Relaxed crystal structures

Sc2OS (P-3m1), relaxed in r2SCAN:
{"group": "P-3m1", "cell": {"a": 3.51, "c": 12.234}, "sites": [["Sc", "2d", "1/3", "2/3", 0.1097], ["Sc", "2d", "1/3", "2/3", 0.396], ["O", "2d", "1/3", "2/3", 0.9323], ["S", "2c", 0, 0, 0.2599]]}

Sc2CuN (P4/nmm), relaxed in r2SCAN:
{"group": "P4/nmm", "origin": 2, "cell": {"a": 3.237, "c": 10.808}, "sites": [["Sc", "2c", 0.25, 0.25, 0.9031], ["Sc", "2c", 0.25, 0.25, 0.3088], ["N", "2c", 0.25, 0.25, 0.1072], ["Cu", "2c", 0.25, 0.25, 0.5603]]}

Sc2ZnC (P4/nmm), relaxed in r2SCAN:
{"group": "P4/nmm", "origin": 2, "cell": {"a": 3.341, "c": 11.397}, "sites": [["Sc", "2c", 0.25, 0.25, 0.905], ["Sc", "2c", 0.25, 0.25, 0.2964], ["C", "2c", 0.25, 0.25, 0.1121], ["Zn", "2c", 0.25, 0.25, 0.5597]]}

Sc2CuN (P4/mmm), relaxed in r2SCAN:
{"group": "P4/mmm", "cell": {"a": 3.235, "c": 21.635}, "sites": [["Sc", "1c", 0.5, 0.5, 0], ["Sc", "2g", 0, 0, 0.1028], ["Sc", "2h", 0.5, 0.5, 0.2939], ["Sc", "2g", 0, 0, 0.4007], ["Sc", "1d", 0.5, 0.5, 0.5], ["N", "1a", 0, 0, 0], ["N", "2h", 0.5, 0.5, 0.394], ["N", "1b", 0, 0, 0.5], ["Cu", "2h", 0.5, 0.5, 0.1683], ["Cu", "2g", 0, 0, 0.2284]]}

Sc2RuN (I4mm), relaxed in r2SCAN:
{"group": "I4mm", "cell": {"a": 3.189, "c": 33.235}, "sites": [["Sc", "2a", 0, 0, 0.497], ["Sc", "2a", 0, 0, 0.0645], ["Sc", "2a", 0, 0, 0.6312], ["Sc", "2a", 0, 0, 0.2034], ["Sc", "2a", 0, 0, 0.2981], ["Sc", "2a", 0, 0, 0.3942], ["N", "2a", 0, 0, 0.002], ["N", "2a", 0, 0, 0.5681], ["N", "2a", 0, 0, 0.1373], ["Ru", "2a", 0, 0, 0.747], ["Ru", "2a", 0, 0, 0.8453], ["Ru", "2a", 0, 0, 0.9396]]}

Sc2RhN (I4mm), relaxed in r2SCAN:
{"group": "I4mm", "cell": {"a": 3.199, "c": 33.22}, "sites": [["Sc", "2a", 0, 0, 0.497], ["Sc", "2a", 0, 0, 0.064], ["Sc", "2a", 0, 0, 0.6301], ["Sc", "2a", 0, 0, 0.2016], ["Sc", "2a", 0, 0, 0.2976], ["Sc", "2a", 0, 0, 0.3944], ["N", "2a", 0, 0, 0.0012], ["N", "2a", 0, 0, 0.5668], ["N", "2a", 0, 0, 0.1362], ["Rh", "2a", 0, 0, 0.7466], ["Rh", "2a", 0, 0, 0.8444], ["Rh", "2a", 0, 0, 0.9377]]}

Sc2RhN (P4mm), relaxed in PBEsol:
{"group": "P4mm", "cell": {"a": 3.176, "c": 21.879}, "sites": [["Sc", "1b", 0.5, 0.5, 0.9955], ["Sc", "1a", 0, 0, 0.0957], ["Sc", "1b", 0.5, 0.5, 0.1962], ["Sc", "1a", 0, 0, 0.2965], ["Sc", "1b", 0.5, 0.5, 0.4037], ["Sc", "1b", 0.5, 0.5, 0.5486], ["Sc", "1b", 0.5, 0.5, 0.6947], ["Sc", "1b", 0.5, 0.5, 0.8406], ["N", "1a", 0, 0, -0.0004], ["N", "1b", 0.5, 0.5, 0.0983], ["N", "1a", 0, 0, 0.201], ["N", "1b", 0.5, 0.5, 0.3054], ["Rh", "1a", 0, 0, 0.4722], ["Rh", "1a", 0, 0, 0.6202], ["Rh", "1a", 0, 0, 0.7651], ["Rh", "1a", 0, 0, 0.9051]]}

Sc2CdC (P4/nmm), relaxed in PBEsol:
{"group": "P4/nmm", "origin": 2, "cell": {"a": 3.351, "c": 12.084}, "sites": [["Sc", "2c", 0.25, 0.25, 0.9111], ["Sc", "2c", 0.25, 0.25, 0.2765], ["C", "2c", 0.25, 0.25, 0.1039], ["Cd", "2c", 0.25, 0.25, 0.5713]]}

Sc2CuN (P4/nmm), relaxed in r2SCAN:
{"group": "P4/nmm", "origin": 2, "cell": {"a": 3.223, "c": 21.884}, "sites": [["Sc", "2c", 0.25, 0.25, 0.95], ["Sc", "2c", 0.25, 0.25, 0.149], ["Sc", "2c", 0.25, 0.25, 0.7445], ["Sc", "2c", 0.25, 0.25, 0.4485], ["N", "2c", 0.25, 0.25, 0.0516], ["N", "2c", 0.25, 0.25, 0.8435], ["Cu", "2c", 0.25, 0.25, 0.3222], ["Cu", "2c", 0.25, 0.25, 0.6209]]}

Sc2CuN (R-3m), relaxed in r2SCAN:
{"group": "R-3m", "cell": {"a": 3.223, "c": 19.754}, "sites": [["Sc", "6c", 0, 0, 0.2294], ["Cu", "3a", 0, 0, 0], ["N", "3b", 0, 0, 0.5]]}

Sc2CuN (I4mm), relaxed in r2SCAN:
{"group": "I4mm", "cell": {"a": 3.215, "c": 54.655}, "sites": [["Sc", "2a", 0, 0, 0.5], ["Sc", "2a", 0, 0, 0.0402], ["Sc", "2a", 0, 0, 0.9598], ["Sc", "2a", 0, 0, 0.5802], ["Sc", "2a", 0, 0, 0.4199], ["Sc", "2a", 0, 0, 0.123], ["Sc", "2a", 0, 0, 0.877], ["Sc", "2a", 0, 0, 0.7004], ["Sc", "2a", 0, 0, 0.7594], ["Sc", "2a", 0, 0, 0.8187], ["N", "2a", 0, 0, 0], ["N", "2a", 0, 0, 0.5413], ["N", "2a", 0, 0, 0.4587], ["N", "2a", 0, 0, 0.0834], ["N", "2a", 0, 0, 0.9167], ["Cu", "2a", 0, 0, 0.6497], ["Cu", "2a", 0, 0, 0.1725], ["Cu", "2a", 0, 0, 0.2289], ["Cu", "2a", 0, 0, 0.2886], ["Cu", "2a", 0, 0, 0.3501]]}
